Relaxed crystal structures

La5RuTe4 (I4/m), relaxed in r2SCAN:
{"group": "I4/m", "cell": {"a": 10.104, "c": 6.575}, "sites": [["La", "2a", 0, 0, 0], ["La", "8h", 0.243, 0.4108, 0], ["Ru", "2b", 0, 0, 0.5], ["Te", "8h", 0.0891, 0.6928, 0]]}

La5RuTe4 (C2/m), relaxed in r2SCAN:
{"group": "C2/m", "cell": {"a": 15.464, "b": 4.438, "c": 11.353, "beta": 121.34}, "sites": [["Ru", "2a", 0, 0, 0], ["La", "2c", 0, 0, 0.5], ["La", "4i", 0.1732, 0, 0.2562], ["La", "4i", 0.5836, 0, 0.9112], ["Te", "4i", 0.1961, 0, 0.8048], ["Te", "4i", 0.3905, 0, 0.5854]]}

La5AgTe4 (C2/m), relaxed in r2SCAN:
{"group": "C2/m", "cell": {"a": 15.321, "b": 4.515, "c": 11.257, "beta": 119.86}, "sites": [["Ag", "2a", 0, 0, 0], ["La", "2c", 0, 0, 0.5], ["La", "4i", 0.1978, 0, 0.2935], ["La", "4i", 0.5938, 0, 0.903], ["Te", "4i", 0.1973, 0, 0.8036], ["Te", "4i", 0.3965, 0, 0.5958]]}
